Relaxed structures from a DFT study of Si on Al's site next to a vacancy of Al in Al2O3 (R-3c)

They can include metastable forms, forms that only their symmetry keeps from distorting, and reference structures, such as a clean host or a free molecule. Many lattices were held, and may come from another functional. Learned potentials proposed many of the starting structures, and made any amorphous part.

A supercell with the defect (74 Al, 114 O and 1 Si atoms, charge -1, net moment 1 μB), relaxed in HSE06:
189
Lattice="4.7596 10.9917 -4.3321 7.1393 -9.6178 -4.3321 -11.8989 -1.374 -4.3321" pbc="T T T"
Al -0.007 -0.003 -11.071
Al -0.011 -2.757 -10.573
Al -2.382 1.381 -10.588
Al 2.331 1.367 -10.587
O 4.04 1.263 -9.864
O -3.121 -5.375 -9.764
O 4.035 -1.267 -9.763
O -3.111 5.381 -9.752
O -0.923 -4.132 -9.75
O -3.107 -2.851 -9.745
O 1.651 -2.857 -9.743
O -0.74 -1.261 -9.741
O -3.321 0.025 -9.728
O 1.448 -0.012 -9.742
O 6.227 0.003 -9.696
O -0.735 1.266 -9.735
O 1.652 2.848 -9.7
O -3.137 2.85 -9.741
O -0.935 4.115 -9.749
Al -0.032 -5.634 -8.899
Al -4.759 -5.495 -8.907
Al -2.388 -1.369 -8.893
Al 2.406 -1.365 -8.904
Al 7.122 -1.377 -8.881
Al -4.814 2.746 -8.94
Al 0.009 2.76 -8.887
Al -2.387 6.87 -8.911
Al -4.74 -8.265 -8.421
Al -2.366 -4.118 -8.442
Al 2.356 -4.123 -8.42
Al -4.785 -0.015 -8.409
Al -0.002 0.001 -8.421
Al 9.517 0.001 -8.414
Al 4.771 0.156 -8.435
Al 2.506 4.03 -8.44
Al -2.382 4.12 -8.436
Al -4.773 8.267 -8.448
O -3.845 -9.62 -7.558
O -6.418 -8.357 -7.579
O -4.045 -6.76 -7.581
O -6.225 -5.494 -7.583
O -1.466 -5.488 -7.614
O 3.309 -5.482 -7.583
O -4.029 -4.234 -7.588
O 0.728 -4.23 -7.565
O 5.491 -4.225 -7.585
O -6.404 -2.635 -7.576
O -1.653 -2.63 -7.577
O 3.108 -2.63 -7.585
O 7.865 -2.634 -7.581
O -3.837 -1.373 -7.566
O 0.926 -1.369 -7.575
O 10.44 -1.373 -7.581
O 5.679 -1.345 -7.577
O -6.403 -0.1 -7.574
O -1.658 -0.109 -7.575
O 3.112 -0.086 -7.604
O 7.878 -0.108 -7.56
O -4.052 1.481 -7.57
O 0.717 1.475 -7.565
O 10.237 1.489 -7.569
O -1.468 2.747 -7.58
O 8.036 2.742 -7.599
O -6.204 2.751 -7.584
O -4.03 4.039 -7.587
O 0.747 3.996 -7.581
O -6.415 5.612 -7.569
O -1.649 5.602 -7.585
O 3.126 5.588 -7.604
O -3.838 6.881 -7.594
O 0.928 6.859 -7.581
O -6.417 8.131 -7.578
O -1.639 8.119 -7.582
O -4.031 9.719 -7.614
O -1.648 -8.359 -7.466
O 0.738 -6.772 -7.485
O 5.493 1.477 -7.431
O 3.286 2.747 -7.434
O 5.493 4.02 -7.427
Al -7.163 -6.872 -6.758
Al 4.765 -2.725 -6.754
Al 0.013 5.474 -6.752
Al 2.432 -6.864 -6.74
Al -2.405 -6.831 -6.748
Al -4.756 -2.755 -6.736
Al 9.523 -2.754 -6.745
Al 0 -2.74 -6.739
Al -2.379 1.37 -6.726
Al 2.366 1.371 -6.718
Al 7.142 1.371 -6.714
Al -4.762 5.535 -6.739
Al 4.758 5.505 -6.714
Al -2.404 9.572 -6.749
Al -7.215 1.368 -6.641
Al -0.001 -8.244 -6.502
Si 4.751 2.747 -6.469
Al -4.769 -5.502 -6.257
Al 0.019 -5.452 -6.256
Al 4.766 -5.485 -6.252
Al -7.135 -1.377 -6.272
Al 2.385 -1.377 -6.26
Al 7.137 -1.371 -6.251
Al -0.001 2.747 -6.256
Al -9.522 2.756 -6.272
Al -4.719 2.845 -6.319
Al -2.37 6.864 -6.255
Al 2.373 6.864 -6.257
Al 7.134 6.874 -6.258
Al 2.405 -9.655 -6.214
Al -2.387 -1.374 -6.244
O -5.544 1.342 -5.564
O 1.647 -8.128 -5.522
O -0.918 -6.873 -5.532
O -7.882 0.051 -5.537
O 3.889 1.437 -5.452
O -7.882 2.69 -5.546
O 4.046 -9.729 -5.406
O 6.409 -8.13 -5.407
O 3.841 -6.866 -5.431
O -3.113 -5.612 -5.43
O 1.642 -5.605 -5.373
O 6.412 -5.609 -5.414
O -5.488 -4.013 -5.415
O -0.734 -3.998 -5.412
O 4.032 -4.002 -5.416
O -8.058 -2.764 -5.438
O -3.3 -2.757 -5.407
O 1.461 -2.748 -5.409
O 6.216 -2.747 -5.416
O -10.232 -1.474 -5.42
O -5.487 -1.482 -5.386
O -0.729 -1.48 -5.411
O 4.039 -1.473 -5.428
O -3.124 0.108 -5.404
O 1.666 0.115 -5.416
O 6.435 0.098 -5.373
O -10.423 1.381 -5.391
O -0.928 1.368 -5.411
O 1.617 2.617 -5.382
O 6.332 2.649 -5.446
O -3.1 2.654 -5.433
O -5.493 4.217 -5.389
O -0.731 4.234 -5.418
O 4.056 4.156 -5.449
O -3.308 5.499 -5.419
O 1.462 5.48 -5.428
O 6.21 5.534 -5.378
O 4.022 6.74 -5.412
O -0.722 6.753 -5.415
O 1.649 8.353 -5.405
O 6.403 8.359 -5.416
O 3.842 9.616 -5.41
Al 4.743 -8.221 -4.567
Al -2.381 -4.154 -4.572
Al 2.388 -4.137 -4.556
Al 0.005 -0.001 -4.56
Al 4.761 0.028 -4.587
Al -9.363 0.064 -4.567
Al -2.376 4.13 -4.57
Al 2.393 4.098 -4.59
Al 4.759 8.238 -4.564
Al -4.796 -0.016 -4.482
Al 2.234 -6.934 -4.1
Al -4.75 -2.759 -4.091
Al 0.002 -2.751 -4.089
Al 4.759 -2.738 -4.098
Al -2.375 1.368 -4.097
Al 2.375 1.386 -4.079
Al 0.007 5.493 -4.097
Al 4.764 5.485 -4.067
O 3.109 -2.861 -3.252
O 0.729 -1.261 -3.251
O 3.301 -0.017 -3.315
O -4.017 1.263 -3.284
O -1.649 2.862 -3.254
O 3.085 2.864 -3.273
O 3.089 5.397 -3.307
O 3.084 -5.402 -3.246
O 0.917 -4.115 -3.236
O -1.648 -2.869 -3.241
O -4.022 -1.278 -3.226
O -1.455 -0.003 -3.243
O 0.725 1.259 -3.239
O 0.912 4.124 -3.245
O -6.197 0.001 -3.138
Al -2.361 -1.382 -2.398
Al 2.386 -1.361 -2.417
Al 0.003 2.751 -2.398
Al 0.019 0.008 -1.905
